Relaxed surfaces of PrNiAs2 (Cmme)

Miller indices refer to the conventional cell with roughly a = 5.7 Å, b = 9.8 Å, c = 5.8 Å. A slab's termination, or an adsorbate's site, needn't be the most stable one. Unless it was free, the lattice is the bulk crystal's, which may come from another functional.

A (001) slab with C added as an adsorbate (8 As, 1 C, 4 Ni and 4 Pr atoms), relaxed in RPBE with the first 8 atoms held:
17
Lattice="5.7048 0 0 -2.7424 5.0024 0 0 0 24.4446" pbc="T T F"
As 0.477 3.096 6.511
As -1.739 4.408 6.511
Pr 3.593 1.251 6.712
Ni 0.741 1.251 8.025
Ni 2.222 3.752 8.025
As 4.722 0.582 9.543
As 2.464 1.919 9.543
Pr -0.631 3.752 9.494
As 0.539 3.059 12.284
As -1.728 4.402 12.422
Pr 3.744 1.161 12.495
Ni 0.992 1.331 13.898
Ni 2.272 3.492 13.898
C 2.39 1.963 14.951
Pr -0.581 3.723 15.296
As 5.136 0.337 15.383
As 3.228 1.467 16.615

A (001) slab (8 As, 4 Ni and 4 Pr atoms), relaxed in RPBE with the first 8 atoms held:
16
Lattice="5.7048 0 0 -2.7424 5.0024 0 0 0 24.4446" pbc="T T F"
As 0.477 3.096 6.511
As -1.739 4.408 6.511
Pr 3.593 1.251 6.712
Ni 0.741 1.251 8.025
Ni 2.222 3.752 8.025
As 4.722 0.582 9.543
As 2.464 1.919 9.543
Pr -0.631 3.752 9.494
Pr 3.594 1.25 12.45
As 0.501 3.082 12.402
As -1.76 4.421 12.403
Ni 0.739 1.25 13.918
Ni 2.222 3.753 13.918
Pr -0.625 3.749 15.232
As 4.702 0.594 15.442
As 2.485 1.907 15.431

A (001) slab with CH3 added as an adsorbate (8 As, 1 C, 3 H, 4 Ni and 4 Pr atoms), relaxed in RPBE with the first 8 atoms held:
20
Lattice="5.7048 0 0 -2.7424 5.0024 0 0 0 24.4446" pbc="T T F"
As 0.477 3.096 6.511
As -1.739 4.408 6.511
Pr 3.593 1.251 6.712
Ni 0.741 1.251 8.025
Ni 2.222 3.752 8.025
As 4.722 0.582 9.543
As 2.464 1.919 9.543
Pr -0.631 3.752 9.494
Pr 3.604 1.244 12.401
As 0.556 3.049 12.351
As -1.757 4.419 12.386
Ni 0.853 1.282 13.953
Ni 2.248 3.638 13.953
Pr -0.605 3.736 15.141
As 4.795 0.539 15.381
As 2.557 1.864 15.565
C 5.098 0.359 17.401
H 0.343 0.841 17.668
H 2.39 4.297 17.668
H 4.265 0.853 17.916

A (001) slab with CH3 added as an adsorbate (8 As, 1 C, 3 H, 4 Ni and 4 Pr atoms), relaxed in RPBE with the first 8 atoms held:
20
Lattice="5.7048 0 0 -2.7424 5.0024 0 0 0 24.4446" pbc="T T F"
As 0.477 3.096 6.511
As -1.739 4.408 6.511
Pr 3.593 1.251 6.712
Ni 0.741 1.251 8.025
Ni 2.222 3.752 8.025
As 4.722 0.582 9.543
As 2.464 1.919 9.543
Pr -0.631 3.752 9.494
Pr 3.6 1.25 12.456
As 0.483 3.096 12.459
As -1.726 4.404 12.46
Ni 0.748 1.249 13.934
Ni 2.23 3.753 13.935
As 4.688 0.607 15.38
As 2.513 1.895 15.378
Pr -0.62 3.75 15.667
C -0.623 3.759 18.14
H 0.298 4.211 18.546
H -1.476 4.342 18.53
H -0.704 2.739 18.554
